Relaxed structures from a DFT study of EtNH2 adsorbed on amorphous Al2O3 with 7.2 OH per nm²

They can include metastable forms and reference structures, such as a clean host or a free molecule. Learned potentials proposed many of the starting structures, and made any amorphous part.

A slab (Al36C2H21NO61), relaxed in r2SCAN+rVV10 with the first 52 atoms held:
121
Lattice="10.3634 0 0 -0.0736 10.699 0 0 0 33" pbc="T T F"
H 0.559 4.656 5
H 9.607 0.713 5.199
H 5.632 10.403 5.731
O 0.467 5.129 5.829
O 9.748 10.666 5.761
H 9.216 6.821 6.071
O 5.081 10.394 6.52
H 5.85 3.325 6.611
H 1.074 0.032 6.696
O 8.667 6.339 6.703
O 9.895 2.857 6.856
O 7.309 9.059 6.923
O 7.394 1.112 7.008
O 5.21 2.731 7.013
O 2.407 3.369 7.13
Al 9.449 4.684 7.081
Al 1.776 5.05 7.104
O 2.843 6.349 7.106
Al 8.641 10.293 7.097
O 1.708 0.529 7.281
Al 1.059 2.227 7.485
Al 5.694 1.061 7.626
O 7.882 4.029 7.639
O 9.609 8.793 7.656
Al 5.698 9.097 7.78
Al 8.473 2.212 7.85
Al 8.071 7.673 7.858
O 3.776 9.044 8.201
Al 3.864 3.176 8.336
O 0.419 4.942 8.326
O 9.387 0.712 8.424
Al 3.141 7.388 8.432
O 4.031 1.361 8.509
O 6.329 7.542 8.528
Al 2.936 10.63 8.5
O 5.972 10.427 8.972
Al 6.879 4.149 9.114
O 0.801 2.328 9.245
O 5.134 4.168 9.174
Al 10.305 8.272 9.16
O 1.593 7.613 9.329
O 9.011 7.104 9.36
O 7.605 2.534 9.503
O 2.728 4.054 9.619
Al 0.226 0.58 9.739
O 4.096 6.629 9.674
Al 0.954 4.024 9.782
O 1.936 10.629 9.955
O 7.274 5.504 10.122
Al 5.875 6.843 10.183
O 9.971 9.604 10.252
Al 4.009 4.947 10.604
Al 5.897 10.123 10.643
Al 8.885 5.939 10.72
O 10.043 4.542 10.953
Al 8.03 1.821 11.086
Al 1.995 7.266 11.078
O 9.752 1.325 11.214
O 6.376 8.447 11.196
O 4.394 10.533 11.501
O 6.889 0.568 11.579
O 2.478 5.646 11.564
O 5.236 5.97 11.612
O 0.271 7.426 11.657
Al 2.558 10.393 11.684
O 4.527 3.554 11.753
Al 10.098 9.126 11.898
O 2.75 8.529 12.056
O 7.684 3.127 12.201
O 2.313 1.429 12.326
O 8.602 5.941 12.537
O 0.89 10.222 12.529
Al 0.411 1.203 12.709
Al 3.505 2.589 12.827
Al 6.034 3.336 12.764
Al 9.593 4.36 12.818
Al 7.068 8.473 12.876
Al 5.354 0.231 13.038
O 8.815 8.648 12.967
Al 2.262 5.342 13.303
Al 5.149 6.124 13.313
O 0.272 2.909 13.365
Al 9.963 7.011 13.427
O 5.086 1.909 13.496
O 0.542 5.484 13.524
H 1.212 3.257 13.655
O 2.624 3.728 13.799
O 6.48 7.145 13.846
O 6.618 9.974 13.783
O 9.427 0.897 13.932
O 6.02 4.689 13.899
O 3.503 6.548 13.871
Al 2.869 8.318 13.922
O 3.891 9.979 13.912
O 1.012 8.027 14.147
O 8.652 4.136 14.402
Al 7.599 5.635 14.369
Al 8.057 10.628 14.62
Al 9.189 2.499 14.858
O 8.955 6.814 14.947
H 3.901 10.072 14.879
H 0.833 8.342 15.04
O 7.622 1.539 15.339
H 8.693 7.68 15.324
O 3.057 8.566 15.693
O 8.474 9.438 15.828
H 6.943 1.745 15.978
O 10.077 2.465 16.337
N 6.989 5.538 16.304
H 5.329 6.809 16.256
H 2.902 7.815 16.266
H 6.429 4.695 16.399
H 0.459 3.054 16.45
H 9.056 9.736 16.53
H 6.834 7.588 16.684
H 7.835 5.39 16.851
C 6.234 6.692 16.855
C 5.892 6.53 18.323
H 5.276 5.644 18.492
H 5.335 7.398 18.678
H 6.794 6.438 18.933

A slab (Al36C2H21NO61), relaxed in r2SCAN+rVV10 with the first 52 atoms held:
121
Lattice="10.3634 0 0 -0.0736 10.699 0 0 0 33" pbc="T T F"
H 0.559 4.656 5
H 9.607 0.713 5.199
H 5.632 10.403 5.731
O 0.467 5.129 5.829
O 9.748 10.666 5.761
H 9.216 6.821 6.071
O 5.081 10.394 6.52
H 5.85 3.325 6.611
H 1.074 0.032 6.696
O 8.667 6.339 6.703
O 9.895 2.857 6.856
O 7.309 9.059 6.923
O 7.394 1.112 7.008
O 5.21 2.731 7.013
O 2.407 3.369 7.13
Al 9.449 4.684 7.081
Al 1.776 5.05 7.104
O 2.843 6.349 7.106
Al 8.641 10.293 7.097
O 1.708 0.529 7.281
Al 1.059 2.227 7.485
Al 5.694 1.061 7.626
O 7.882 4.029 7.639
O 9.609 8.793 7.656
Al 5.698 9.097 7.78
Al 8.473 2.212 7.85
Al 8.071 7.673 7.858
O 3.776 9.044 8.201
Al 3.864 3.176 8.336
O 0.419 4.942 8.326
O 9.387 0.712 8.424
Al 3.141 7.388 8.432
O 4.031 1.361 8.509
O 6.329 7.542 8.528
Al 2.936 10.63 8.5
O 5.972 10.427 8.972
Al 6.879 4.149 9.114
O 0.801 2.328 9.245
O 5.134 4.168 9.174
Al 10.305 8.272 9.16
O 1.593 7.613 9.329
O 9.011 7.104 9.36
O 7.605 2.534 9.503
O 2.728 4.054 9.619
Al 0.226 0.58 9.739
O 4.096 6.629 9.674
Al 0.954 4.024 9.782
O 1.936 10.629 9.955
O 7.274 5.504 10.122
Al 5.875 6.843 10.183
O 9.971 9.604 10.252
Al 4.009 4.947 10.604
Al 5.9 10.119 10.642
Al 8.886 5.943 10.721
O 10.044 4.546 10.952
Al 8.033 1.819 11.083
Al 1.991 7.265 11.079
O 9.755 1.327 11.214
O 6.373 8.443 11.2
O 4.397 10.538 11.495
O 6.892 0.566 11.578
O 2.479 5.646 11.566
O 5.236 5.965 11.616
O 4.525 3.543 11.746
O 0.267 7.423 11.652
Al 2.561 10.395 11.684
Al 10.102 9.124 11.899
O 2.748 8.531 12.054
O 7.683 3.129 12.191
O 2.324 1.429 12.338
O 8.6 5.947 12.536
O 0.893 10.227 12.524
Al 0.417 1.208 12.71
Al 6.036 3.357 12.736
Al 3.513 2.592 12.842
Al 9.596 4.37 12.816
Al 7.067 8.468 12.882
Al 5.357 0.23 13.03
O 8.813 8.649 12.964
Al 2.261 5.346 13.307
Al 5.14 6.129 13.318
O 0.277 2.919 13.35
Al 9.952 7.015 13.432
O 5.115 1.916 13.509
O 0.541 5.492 13.527
H 1.205 3.263 13.653
O 2.641 3.739 13.807
O 6.619 9.974 13.78
O 9.44 0.902 13.932
O 6.014 4.688 13.896
O 3.494 6.559 13.872
O 6.472 7.145 13.859
Al 2.854 8.327 13.923
O 3.893 9.99 13.903
O 0.991 8.041 14.142
O 8.644 4.134 14.389
Al 7.587 5.632 14.389
Al 8.061 10.639 14.608
Al 9.162 2.496 14.851
H 3.89 10.085 14.87
O 8.939 6.81 14.951
H 0.772 8.457 14.983
O 7.58 1.542 15.338
H 6.674 1.859 15.298
H 8.691 7.67 15.35
O 3.036 8.605 15.682
O 8.545 9.454 15.788
H 4.998 5.93 16.178
H 6.343 8.047 16.227
O 10.042 2.446 16.331
N 7.015 5.389 16.33
H 2.818 7.887 16.276
H 6.894 4.381 16.394
H 0.436 3.014 16.458
H 8.97 9.778 16.584
H 7.826 5.604 16.908
C 5.812 6.061 16.894
C 6.076 7.529 17.147
H 5.182 8.006 17.547
H 5.517 5.558 17.819
H 6.888 7.663 17.867

A slab (Al36C2H21NO61), relaxed in r2SCAN+rVV10 with the first 52 atoms held:
121
Lattice="10.3634 0 0 -0.0736 10.699 0 0 0 33" pbc="T T F"
H 0.559 4.656 5
H 9.607 0.713 5.199
H 5.632 10.403 5.731
O 0.467 5.129 5.829
O 9.748 10.666 5.761
H 9.216 6.821 6.071
O 5.081 10.394 6.52
H 5.85 3.325 6.611
H 1.074 0.032 6.696
O 8.667 6.339 6.703
O 9.895 2.857 6.856
O 7.309 9.059 6.923
O 7.394 1.112 7.008
O 5.21 2.731 7.013
O 2.407 3.369 7.13
Al 9.449 4.684 7.081
Al 1.776 5.05 7.104
O 2.843 6.349 7.106
Al 8.641 10.293 7.097
O 1.708 0.529 7.281
Al 1.059 2.227 7.485
Al 5.694 1.061 7.626
O 7.882 4.029 7.639
O 9.609 8.793 7.656
Al 5.698 9.097 7.78
Al 8.473 2.212 7.85
Al 8.071 7.673 7.858
O 3.776 9.044 8.201
Al 3.864 3.176 8.336
O 0.419 4.942 8.326
O 9.387 0.712 8.424
Al 3.141 7.388 8.432
O 4.031 1.361 8.509
O 6.329 7.542 8.528
Al 2.936 10.63 8.5
O 5.972 10.427 8.972
Al 6.879 4.149 9.114
O 0.801 2.328 9.245
O 5.134 4.168 9.174
Al 10.305 8.272 9.16
O 1.593 7.613 9.329
O 9.011 7.104 9.36
O 7.605 2.534 9.503
O 2.728 4.054 9.619
Al 0.226 0.58 9.739
O 4.096 6.629 9.674
Al 0.954 4.024 9.782
O 1.936 10.629 9.955
O 7.274 5.504 10.122
Al 5.875 6.843 10.183
O 9.971 9.604 10.252
Al 4.009 4.947 10.604
Al 5.899 10.12 10.642
Al 8.886 5.942 10.719
O 10.043 4.542 10.95
Al 8.031 1.819 11.083
Al 1.994 7.264 11.077
O 9.753 1.323 11.22
O 6.372 8.443 11.199
O 4.396 10.542 11.492
O 6.891 0.566 11.578
O 2.482 5.647 11.569
O 5.237 5.967 11.619
O 0.271 7.424 11.651
Al 2.561 10.397 11.682
O 4.525 3.549 11.751
Al 10.102 9.125 11.898
O 2.751 8.532 12.046
O 7.679 3.128 12.19
O 2.32 1.43 12.338
O 8.602 5.946 12.53
O 0.896 10.222 12.524
Al 0.416 1.2 12.717
Al 6.034 3.355 12.747
Al 3.509 2.593 12.84
Al 9.596 4.365 12.81
Al 7.068 8.47 12.879
Al 5.356 0.233 13.028
O 8.813 8.646 12.958
Al 2.262 5.35 13.311
Al 5.145 6.128 13.322
O 0.272 2.91 13.36
Al 9.956 7.011 13.421
O 5.107 1.917 13.508
O 0.54 5.483 13.521
H 1.203 3.26 13.655
O 2.635 3.738 13.808
O 6.615 9.974 13.777
O 6.017 4.689 13.909
O 3.5 6.563 13.878
O 6.48 7.144 13.86
Al 2.852 8.33 13.911
O 3.891 9.99 13.895
O 9.449 0.887 13.957
O 1 8.026 14.13
O 8.645 4.133 14.377
Al 7.597 5.636 14.391
Al 8.048 10.635 14.62
Al 9.164 2.497 14.848
O 8.949 6.815 14.943
H 3.888 10.065 14.865
H 0.85 8.31 15.04
O 7.586 1.549 15.323
H 8.688 7.681 15.32
H 6.688 1.871 15.409
O 2.986 8.625 15.677
O 8.464 9.437 15.817
H 5.647 7.679 16.108
H 3.01 7.87 16.264
O 10.005 2.506 16.354
H 0.44 3.023 16.449
H 6.321 4.733 16.394
N 7.126 5.355 16.362
H 9.02 9.733 16.541
H 7.928 4.793 16.646
H 4.784 6.503 17.114
C 5.635 7.191 17.081
C 6.929 6.453 17.344
H 7.779 7.129 17.251
H 5.474 7.957 17.84
H 6.94 6.04 18.357

A slab (Al36C2H21NO61), relaxed in r2SCAN+rVV10 with the first 52 atoms held:
121
Lattice="10.3634 0 0 -0.0736 10.699 0 0 0 33" pbc="T T F"
H 0.559 4.656 5
H 9.607 0.713 5.199
H 5.632 10.403 5.731
O 0.467 5.129 5.829
O 9.748 10.666 5.761
H 9.216 6.821 6.071
O 5.081 10.394 6.52
H 5.85 3.325 6.611
H 1.074 0.032 6.696
O 8.667 6.339 6.703
O 9.895 2.857 6.856
O 7.309 9.059 6.923
O 7.394 1.112 7.008
O 5.21 2.731 7.013
O 2.407 3.369 7.13
Al 9.449 4.684 7.081
Al 1.776 5.05 7.104
O 2.843 6.349 7.106
Al 8.641 10.293 7.097
O 1.708 0.529 7.281
Al 1.059 2.227 7.485
Al 5.694 1.061 7.626
O 7.882 4.029 7.639
O 9.609 8.793 7.656
Al 5.698 9.097 7.78
Al 8.473 2.212 7.85
Al 8.071 7.673 7.858
O 3.776 9.044 8.201
Al 3.864 3.176 8.336
O 0.419 4.942 8.326
O 9.387 0.712 8.424
Al 3.141 7.388 8.432
O 4.031 1.361 8.509
O 6.329 7.542 8.528
Al 2.936 10.63 8.5
O 5.972 10.427 8.972
Al 6.879 4.149 9.114
O 0.801 2.328 9.245
O 5.134 4.168 9.174
Al 10.305 8.272 9.16
O 1.593 7.613 9.329
O 9.011 7.104 9.36
O 7.605 2.534 9.503
O 2.728 4.054 9.619
Al 0.226 0.58 9.739
O 4.096 6.629 9.674
Al 0.954 4.024 9.782
O 1.936 10.629 9.955
O 7.274 5.504 10.122
Al 5.875 6.843 10.183
O 9.971 9.604 10.252
Al 4.009 4.947 10.604
Al 5.898 10.121 10.644
Al 8.885 5.941 10.722
O 10.043 4.542 10.954
Al 8.03 1.82 11.086
Al 1.991 7.265 11.078
O 9.754 1.331 11.207
O 6.376 8.444 11.2
O 4.396 10.53 11.505
O 6.894 0.562 11.582
O 2.477 5.646 11.564
O 5.234 5.974 11.613
O 0.267 7.422 11.655
Al 2.559 10.393 11.682
O 4.526 3.557 11.752
Al 10.1 9.124 11.899
O 2.745 8.53 12.056
O 7.681 3.125 12.198
O 2.314 1.43 12.321
O 8.599 5.94 12.54
O 0.889 10.226 12.528
Al 0.414 1.209 12.697
Al 3.507 2.588 12.825
Al 6.033 3.335 12.762
Al 9.595 4.36 12.818
Al 7.068 8.469 12.881
Al 5.359 0.227 13.044
O 8.814 8.645 12.967
Al 2.26 5.343 13.302
Al 5.146 6.124 13.314
O 0.28 2.911 13.366
Al 9.955 7.011 13.43
O 5.086 1.907 13.489
O 0.54 5.485 13.525
H 1.222 3.26 13.653
O 2.625 3.728 13.796
O 6.626 9.972 13.793
O 9.413 0.91 13.902
O 6.019 4.689 13.894
O 3.499 6.549 13.873
O 6.475 7.145 13.859
Al 2.861 8.319 13.922
O 3.899 9.972 13.916
O 1.001 8.029 14.142
O 8.653 4.127 14.397
Al 7.594 5.628 14.376
Al 8.075 10.626 14.615
Al 9.2 2.493 14.852
H 3.911 10.057 14.883
O 8.945 6.804 14.953
H 0.823 8.356 15.032
H 8.691 7.664 15.347
O 7.636 1.526 15.372
O 3.029 8.573 15.693
O 8.546 9.449 15.81
H 7.133 1.633 16.178
H 4.997 5.939 16.18
H 6.351 8.04 16.219
O 10.079 2.449 16.336
H 6.84 4.367 16.32
N 7.003 5.37 16.312
H 2.912 7.81 16.259
H 0.461 3.035 16.461
H 9.131 9.757 16.505
H 7.817 5.53 16.903
C 5.819 6.059 16.891
C 6.103 7.522 17.143
H 5.224 8.005 17.57
H 5.522 5.558 17.817
H 6.936 7.646 17.841

A slab (Al36C2H21NO61), relaxed in r2SCAN+rVV10 with the first 52 atoms held:
121
Lattice="10.3634 0 0 -0.0736 10.699 0 0 0 33" pbc="T T F"
H 0.559 4.656 5
H 9.607 0.713 5.199
H 5.632 10.403 5.731
O 0.467 5.129 5.829
O 9.748 10.666 5.761
H 9.216 6.821 6.071
O 5.081 10.394 6.52
H 5.85 3.325 6.611
H 1.074 0.032 6.696
O 8.667 6.339 6.703
O 9.895 2.857 6.856
O 7.309 9.059 6.923
O 7.394 1.112 7.008
O 5.21 2.731 7.013
O 2.407 3.369 7.13
Al 9.449 4.684 7.081
Al 1.776 5.05 7.104
O 2.843 6.349 7.106
Al 8.641 10.293 7.097
O 1.708 0.529 7.281
Al 1.059 2.227 7.485
Al 5.694 1.061 7.626
O 7.882 4.029 7.639
O 9.609 8.793 7.656
Al 5.698 9.097 7.78
Al 8.473 2.212 7.85
Al 8.071 7.673 7.858
O 3.776 9.044 8.201
Al 3.864 3.176 8.336
O 0.419 4.942 8.326
O 9.387 0.712 8.424
Al 3.141 7.388 8.432
O 4.031 1.361 8.509
O 6.329 7.542 8.528
Al 2.936 10.63 8.5
O 5.972 10.427 8.972
Al 6.879 4.149 9.114
O 0.801 2.328 9.245
O 5.134 4.168 9.174
Al 10.305 8.272 9.16
O 1.593 7.613 9.329
O 9.011 7.104 9.36
O 7.605 2.534 9.503
O 2.728 4.054 9.619
Al 0.226 0.58 9.739
O 4.096 6.629 9.674
Al 0.954 4.024 9.782
O 1.936 10.629 9.955
O 7.274 5.504 10.122
Al 5.875 6.843 10.183
O 9.971 9.604 10.252
Al 4.009 4.947 10.604
Al 8.886 5.935 10.695
Al 5.943 10.136 10.657
O 10.055 4.555 10.959
Al 8.057 1.804 11.066
Al 1.969 7.265 11.085
O 9.792 1.366 11.196
O 6.347 8.419 11.176
O 7.125 0.423 11.502
O 4.432 10.539 11.52
O 2.456 5.642 11.568
O 5.229 5.954 11.619
O 0.244 7.447 11.694
Al 2.563 10.375 11.732
O 4.509 3.558 11.771
Al 10.048 9.151 11.901
O 2.74 8.502 12.067
O 7.617 3.075 12.192
O 2.282 1.448 12.288
O 8.606 5.933 12.511
O 0.868 10.217 12.535
Al 0.412 1.206 12.684
Al 3.46 2.601 12.809
Al 5.999 3.296 12.784
Al 9.678 4.376 12.809
Al 7.007 8.505 12.844
O 8.759 8.672 12.984
Al 5.101 0.16 13.179
O 0.282 2.912 13.344
Al 2.256 5.358 13.311
Al 5.112 6.121 13.32
O 5.017 1.888 13.514
O 0.538 5.522 13.549
Al 9.944 7.051 13.465
H 1.219 3.248 13.675
O 2.605 3.738 13.807
O 6.471 7.133 13.795
O 6.462 9.97 13.765
O 3.495 10.136 13.843
O 9.395 0.891 13.89
O 6.036 4.692 13.916
O 3.48 6.559 13.882
Al 2.808 8.352 13.956
Al 7.626 5.625 14.08
O 0.955 8.056 14.212
O 8.653 4.139 14.346
Al 7.977 10.633 14.533
H 3.028 10.695 14.641
Al 9.148 2.484 14.789
O 8.832 6.748 14.941
H 0.836 8.235 15.153
O 7.573 1.554 15.261
H 8.524 7.598 15.32
O 3.044 8.494 15.725
O 8.384 9.428 15.726
N 2.434 0.643 15.829
H 1.521 1.097 15.752
H 6.81 1.813 15.779
H 3.575 2.384 15.965
H 5.108 0.362 16.113
O 10.205 2.383 16.167
H 3.155 7.661 16.184
H 2.232 10.465 16.335
C 3.338 1.521 16.593
H 0.134 3.203 16.565
H 8.69 9.72 16.585
C 4.598 0.774 16.987
H 5.283 1.433 17.526
H 2.837 1.902 17.491
H 4.294 10.626 17.635
